Relaxed structures from a DFT study of an adlayer of atomic Cl on Al/Sc-terminated Al3Sc(111)

They can include metastable forms and reference structures, such as a clean host or a free molecule. Learned potentials proposed many of the starting structures, and made any amorphous part.

A slab (Al48Cl10Sc16), relaxed in rev-vdW-DF2 with the first 32 atoms held:
74
Lattice="11.5808 0 0 -5.7904 10.0292 0 0 0 22.5" pbc="T T F"
Sc 0 0 6
Al 2.895 0 6
Sc 5.79 0 6
Al 8.686 0 6
Al -1.448 2.507 6
Al 1.448 2.507 6
Al 4.343 2.507 6
Al 7.238 2.507 6
Sc -2.895 5.015 6
Al 0 5.015 6
Sc 2.895 5.015 6
Al 5.79 5.015 6
Al -4.343 7.522 6
Al -1.448 7.522 6
Al 1.448 7.522 6
Al 4.343 7.522 6
Al 1.448 0.836 8.364
Al 4.343 0.836 8.364
Al 7.238 0.836 8.364
Al 10.133 0.836 8.364
Sc 0 3.343 8.364
Al 2.895 3.343 8.364
Sc 5.79 3.343 8.364
Al 8.686 3.343 8.364
Al -1.448 5.85 8.364
Al 1.448 5.85 8.364
Al 4.343 5.85 8.364
Al 7.238 5.85 8.364
Sc -2.895 8.358 8.364
Al 0 8.358 8.364
Sc 2.895 8.358 8.364
Al 5.79 8.358 8.364
Sc 2.885 1.655 10.722
Sc 8.675 1.68 10.727
Al 1.463 4.211 10.733
Al 4.293 4.186 10.697
Al 2.91 6.691 10.731
Al -4.383 9.181 10.701
Al -1.407 9.232 10.72
Al 4.364 9.233 10.686
Al 0.019 1.665 10.755
Al 5.782 1.663 10.756
Al -1.502 4.174 10.756
Al 7.229 4.217 10.754
Al -2.891 6.647 10.755
Sc -0.005 6.686 10.765
Sc 5.766 6.685 10.807
Al 1.443 9.213 10.766
Al 1.475 2.523 13.036
Al 7.136 2.518 12.979
Al 4.3 2.636 13.014
Al 0.021 4.925 12.991
Al -1.529 7.532 13.009
Al -4.324 7.583 13.021
Al 1.47 7.61 12.994
Al -2.837 9.939 12.966
Al 3.027 9.987 13
Al 10.133 2.493 13.054
Al 5.753 4.92 13.113
Al 4.264 7.599 13.08
Sc 0.048 0.011 13.174
Sc 5.806 0.017 13.242
Sc 2.866 5.056 13.181
Sc 8.661 4.993 13.291
Cl 3.931 0.41 15.001
Cl 7.065 1.457 14.994
Cl 0.869 1.592 15.039
Cl 1.062 4.963 15.035
Cl 0.857 8.32 15.047
Cl 9.638 3.344 15.09
Cl 6.78 4.98 15.134
Cl 3.87 6.49 15.063
Cl -1.954 6.665 15.063
Cl 6.55 8.408 15.055

A slab (Al48Cl10Sc16), relaxed in rev-vdW-DF2 with the first 32 atoms held:
74
Lattice="11.5808 0 0 -5.7904 10.0292 0 0 0 22.5" pbc="T T F"
Sc 0 0 6
Al 2.895 0 6
Sc 5.79 0 6
Al 8.686 0 6
Al -1.448 2.507 6
Al 1.448 2.507 6
Al 4.343 2.507 6
Al 7.238 2.507 6
Sc -2.895 5.015 6
Al 0 5.015 6
Sc 2.895 5.015 6
Al 5.79 5.015 6
Al -4.343 7.522 6
Al -1.448 7.522 6
Al 1.448 7.522 6
Al 4.343 7.522 6
Al 1.448 0.836 8.364
Al 4.343 0.836 8.364
Al 7.238 0.836 8.364
Al 10.133 0.836 8.364
Sc 0 3.343 8.364
Al 2.895 3.343 8.364
Sc 5.79 3.343 8.364
Al 8.686 3.343 8.364
Al -1.448 5.85 8.364
Al 1.448 5.85 8.364
Al 4.343 5.85 8.364
Al 7.238 5.85 8.364
Sc -2.895 8.358 8.364
Al 0 8.358 8.364
Sc 2.895 8.358 8.364
Al 5.79 8.358 8.364
Al 5.843 1.638 10.746
Al 0.002 1.676 10.731
Sc 2.932 1.682 10.702
Al -1.485 4.184 10.691
Al 4.3 4.207 10.736
Al 7.257 4.207 10.749
Al -2.885 6.672 10.718
Al -4.375 9.223 10.732
Al 1.411 9.185 10.744
Al 4.37 9.227 10.659
Sc 8.707 1.674 10.753
Al 1.457 4.187 10.774
Sc -0.02 6.661 10.794
Al 2.902 6.67 10.777
Sc 5.786 6.707 10.784
Al -1.43 9.229 10.763
Al 1.386 2.457 12.922
Al 2.938 9.917 12.893
Al 2.869 0.028 13.04
Al 4.429 2.588 12.979
Al 5.813 4.956 13.008
Al -1.549 7.548 13.005
Al 1.445 7.568 13.028
Al -4.324 7.656 13.002
Al 7.261 2.523 13.067
Al -0.026 4.872 13.105
Al 4.247 7.578 13.071
Sc 11.536 0.053 13.194
Al -1.456 2.588 13.171
Sc 8.663 5.05 13.195
Sc 5.804 0.02 13.294
Sc 2.868 5 13.292
Cl 3.644 3.206 15.025
Cl -1.908 6.53 15.042
Cl 3.877 -0.001 15.078
Cl 10.502 1.394 15.146
Cl 6.949 1.567 15.102
Cl 0.978 5.005 15.129
Cl 6.87 4.979 15.051
Cl 3.926 6.564 15.081
Cl 0.955 8.357 15.083
Cl 6.571 8.525 15.051

A slab (Al48Cl10Sc16), relaxed in rev-vdW-DF2 with the first 32 atoms held:
74
Lattice="11.5808 0 0 -5.7904 10.0292 0 0 0 22.5" pbc="T T F"
Sc 0 0 6
Al 2.895 0 6
Sc 5.79 0 6
Al 8.686 0 6
Al -1.448 2.507 6
Al 1.448 2.507 6
Al 4.343 2.507 6
Al 7.238 2.507 6
Sc -2.895 5.015 6
Al 0 5.015 6
Sc 2.895 5.015 6
Al 5.79 5.015 6
Al -4.343 7.522 6
Al -1.448 7.522 6
Al 1.448 7.522 6
Al 4.343 7.522 6
Al 1.448 0.836 8.364
Al 4.343 0.836 8.364
Al 7.238 0.836 8.364
Al 10.133 0.836 8.364
Sc 0 3.343 8.364
Al 2.895 3.343 8.364
Sc 5.79 3.343 8.364
Al 8.686 3.343 8.364
Al -1.448 5.85 8.364
Al 1.448 5.85 8.364
Al 4.343 5.85 8.364
Al 7.238 5.85 8.364
Sc -2.895 8.358 8.364
Al 0 8.358 8.364
Sc 2.895 8.358 8.364
Al 5.79 8.358 8.364
Sc 2.886 1.653 10.728
Sc 8.677 1.654 10.728
Al -1.508 4.175 10.682
Al 4.283 4.175 10.682
Al -2.893 6.654 10.719
Al 2.897 6.654 10.719
Al -4.405 9.194 10.731
Al -1.42 9.229 10.733
Al 1.386 9.194 10.731
Al 4.37 9.229 10.733
Al 0.002 1.675 10.787
Al 5.793 1.675 10.787
Al 1.43 4.185 10.755
Al 7.22 4.185 10.755
Sc -0.01 6.662 10.779
Sc 5.781 6.662 10.778
Al -1.469 2.641 12.991
Al 4.322 2.641 12.991
Al -1.525 7.523 12.992
Al 4.266 7.523 12.992
Al -4.325 7.606 12.999
Al 1.466 7.606 12.999
Al -2.857 9.944 12.987
Al 2.933 9.945 12.987
Al 1.485 2.511 13.06
Al 7.275 2.512 13.06
Al -0.024 4.902 13.083
Al 5.766 4.902 13.083
Sc 2.86 5.032 13.183
Sc 8.651 5.032 13.183
Sc 0.009 0.041 13.279
Sc 5.8 0.041 13.279
Cl 3.892 0.196 15.038
Cl 9.683 0.196 15.038
Cl -1.821 6.468 15.02
Cl 3.97 6.468 15.02
Cl 0.996 1.669 15.094
Cl 6.787 1.669 15.093
Cl 1.127 4.968 15.078
Cl 6.918 4.968 15.078
Cl 0.909 8.361 15.067
Cl 6.699 8.361 15.067

A slab (Al48Cl12Sc16), relaxed in rev-vdW-DF2 with the first 32 atoms held:
76
Lattice="11.5808 0 0 -5.7904 10.0292 0 0 0 22.5" pbc="T T F"
Sc 0 0 6
Al 2.895 0 6
Sc 5.79 0 6
Al 8.686 0 6
Al -1.448 2.507 6
Al 1.448 2.507 6
Al 4.343 2.507 6
Al 7.238 2.507 6
Sc -2.895 5.015 6
Al 0 5.015 6
Sc 2.895 5.015 6
Al 5.79 5.015 6
Al -4.343 7.522 6
Al -1.448 7.522 6
Al 1.448 7.522 6
Al 4.343 7.522 6
Al 1.448 0.836 8.364
Al 4.343 0.836 8.364
Al 7.238 0.836 8.364
Al 10.133 0.836 8.364
Sc 0 3.343 8.364
Al 2.895 3.343 8.364
Sc 5.79 3.343 8.364
Al 8.686 3.343 8.364
Al -1.448 5.85 8.364
Al 1.448 5.85 8.364
Al 4.343 5.85 8.364
Al 7.238 5.85 8.364
Sc -2.895 8.358 8.364
Al 0 8.358 8.364
Sc 2.895 8.358 8.364
Al 5.79 8.358 8.364
Al 0.016 1.636 10.726
Al 5.806 1.636 10.727
Sc 2.89 1.677 10.746
Sc 8.681 1.677 10.746
Al -1.493 4.185 10.726
Al 1.466 4.218 10.731
Al 4.298 4.186 10.726
Al 7.257 4.218 10.731
Al -2.88 6.65 10.726
Sc -0.004 6.691 10.746
Al 2.911 6.65 10.726
Sc 5.786 6.691 10.746
Al -4.388 9.2 10.726
Al -1.429 9.233 10.731
Al 1.402 9.2 10.727
Al 4.362 9.233 10.731
Al 1.368 2.508 12.973
Al 7.159 2.509 12.973
Al -1.424 2.578 12.978
Al 4.366 2.579 12.978
Al 0.029 4.965 12.981
Al 5.819 4.965 12.981
Al -1.527 7.523 12.973
Al 4.264 7.523 12.973
Al -4.319 7.593 12.979
Al 1.472 7.593 12.978
Al -2.868 9.979 12.98
Al 2.925 9.979 12.981
Sc 5.781 0.008 13.24
Sc 11.571 0.008 13.239
Sc 2.885 5.023 13.238
Sc 8.676 5.022 13.239
Cl 3.878 0.047 15.024
Cl 9.669 0.046 15.026
Cl 0.98 1.63 15.021
Cl 6.771 1.631 15.021
Cl 3.792 3.35 15.023
Cl 9.583 3.349 15.022
Cl 0.983 5.06 15.026
Cl 6.773 5.059 15.027
Cl -1.917 6.646 15.02
Cl 3.876 6.644 15.02
Cl 0.897 8.366 15.023
Cl 6.689 8.364 15.023

A slab (Al48Cl13Sc16), relaxed in rev-vdW-DF2 with the first 32 atoms held:
77
Lattice="11.5808 0 0 -5.7904 10.0292 0 0 0 22.5" pbc="T T F"
Sc 0 0 6
Al 2.895 0 6
Sc 5.79 0 6
Al 8.686 0 6
Al -1.448 2.507 6
Al 1.448 2.507 6
Al 4.343 2.507 6
Al 7.238 2.507 6
Sc -2.895 5.015 6
Al 0 5.015 6
Sc 2.895 5.015 6
Al 5.79 5.015 6
Al -4.343 7.522 6
Al -1.448 7.522 6
Al 1.448 7.522 6
Al 4.343 7.522 6
Al 1.448 0.836 8.364
Al 4.343 0.836 8.364
Al 7.238 0.836 8.364
Al 10.133 0.836 8.364
Sc 0 3.343 8.364
Al 2.895 3.343 8.364
Sc 5.79 3.343 8.364
Al 8.686 3.343 8.364
Al -1.448 5.85 8.364
Al 1.448 5.85 8.364
Al 4.343 5.85 8.364
Al 7.238 5.85 8.364
Sc -2.895 8.358 8.364
Al 0 8.358 8.364
Sc 2.895 8.358 8.364
Al 5.79 8.358 8.364
Al 0.024 1.627 10.706
Al 5.808 1.686 10.739
Al -1.458 4.166 10.713
Al 1.482 4.164 10.707
Al 4.315 4.223 10.652
Al -2.876 6.656 10.687
Al 2.873 6.666 10.705
Al -4.386 9.197 10.688
Al -1.439 9.216 10.689
Al 1.384 9.207 10.71
Al 4.306 9.232 10.749
Sc 2.928 1.687 10.772
Al 7.215 4.199 10.763
Sc 0.005 6.663 10.76
Sc 5.766 6.705 10.762
Sc 8.623 1.728 10.941
Al -1.24 2.535 12.95
Al -1.476 7.536 12.925
Al -4.293 7.551 12.924
Al -2.892 9.964 12.912
Al 4.451 2.638 12.973
Al 0.097 4.933 13.006
Al 4.246 7.506 13.035
Al 2.823 9.898 12.99
Sc 5.753 0.02 13.149
Al 1.497 2.445 13.142
Sc -2.799 5.021 13.107
Sc 2.936 5.006 13.114
Al 5.831 5.02 13.056
Al 1.431 7.558 13.117
Sc 5.792 9.967 13.15
Al 7.839 2.271 14.005
Cl 5.757 1.969 14.842
Cl -1.173 3.907 14.839
Cl 3.988 9.226 14.841
Cl 3.013 3.215 14.921
Cl 1.261 5.808 14.892
Cl 4.405 6.074 14.936
Cl 7.179 4.676 15.002
Cl -1.915 6.784 14.967
Cl 6.816 8.195 14.992
Cl -2.12 9.96 14.977
Cl 0.594 1.374 15.095
Cl 0.89 8.821 15.114
Cl 8.567 1.779 16.018

A slab (Al48Cl13Sc16), relaxed in rev-vdW-DF2 with the first 32 atoms held:
77
Lattice="11.5808 0 0 -5.7904 10.0292 0 0 0 22.5" pbc="T T F"
Sc 0 0 6
Al 2.895 0 6
Sc 5.79 0 6
Al 8.686 0 6
Al -1.448 2.507 6
Al 1.448 2.507 6
Al 4.343 2.507 6
Al 7.238 2.507 6
Sc -2.895 5.015 6
Al 0 5.015 6
Sc 2.895 5.015 6
Al 5.79 5.015 6
Al -4.343 7.522 6
Al -1.448 7.522 6
Al 1.448 7.522 6
Al 4.343 7.522 6
Al 1.448 0.836 8.364
Al 4.343 0.836 8.364
Al 7.238 0.836 8.364
Al 10.133 0.836 8.364
Sc 0 3.343 8.364
Al 2.895 3.343 8.364
Sc 5.79 3.343 8.364
Al 8.686 3.343 8.364
Al -1.448 5.85 8.364
Al 1.448 5.85 8.364
Al 4.343 5.85 8.364
Al 7.238 5.85 8.364
Sc -2.895 8.358 8.364
Al 0 8.358 8.364
Sc 2.895 8.358 8.364
Al 5.79 8.358 8.364
Al 5.782 1.665 10.704
Al 4.279 4.206 10.689
Al 7.249 4.175 10.729
Al -2.891 6.628 10.691
Al 2.878 6.678 10.727
Sc 5.785 6.689 10.722
Al -4.349 9.214 10.726
Al -1.443 9.194 10.707
Al 1.442 9.204 10.705
Al 4.389 9.235 10.691
Sc 8.688 1.639 10.768
Al 0.039 1.669 10.785
Sc 2.921 1.699 10.768
Al -1.478 4.152 10.776
Al 1.429 4.218 10.785
Sc -0.042 6.703 10.768
Al 5.758 4.955 12.929
Al -4.281 7.537 12.928
Al 4.291 7.577 12.927
Sc 5.782 0.005 13.013
Al 7.183 2.483 12.975
Al 1.447 7.585 12.979
Al -2.855 10.004 12.976
Al -1.382 2.509 13.122
Al 1.412 2.577 13.125
Al 4.309 2.612 13.119
Al -0.052 4.961 13.124
Al -1.526 7.452 13.108
Al 2.99 10.008 13.115
Sc 8.585 4.999 13.185
Sc 2.918 5.113 13.185
Sc -5.732 9.958 13.185
Cl 1.808 0.978 14.816
Cl 8.627 2.959 14.813
Cl 1.129 6.09 14.819
Cl 5.759 1.802 14.87
Cl -1.547 9.098 14.864
Cl 1.566 9.152 14.865
Cl 6.578 5.081 14.988
Cl 3.995 6.8 14.988
Cl 6.772 8.177 14.988
Cl 10.162 0.307 15.139
Cl 0.002 3.336 15.097
Cl 3.326 3.638 15.136
Cl -1.932 6.083 15.136
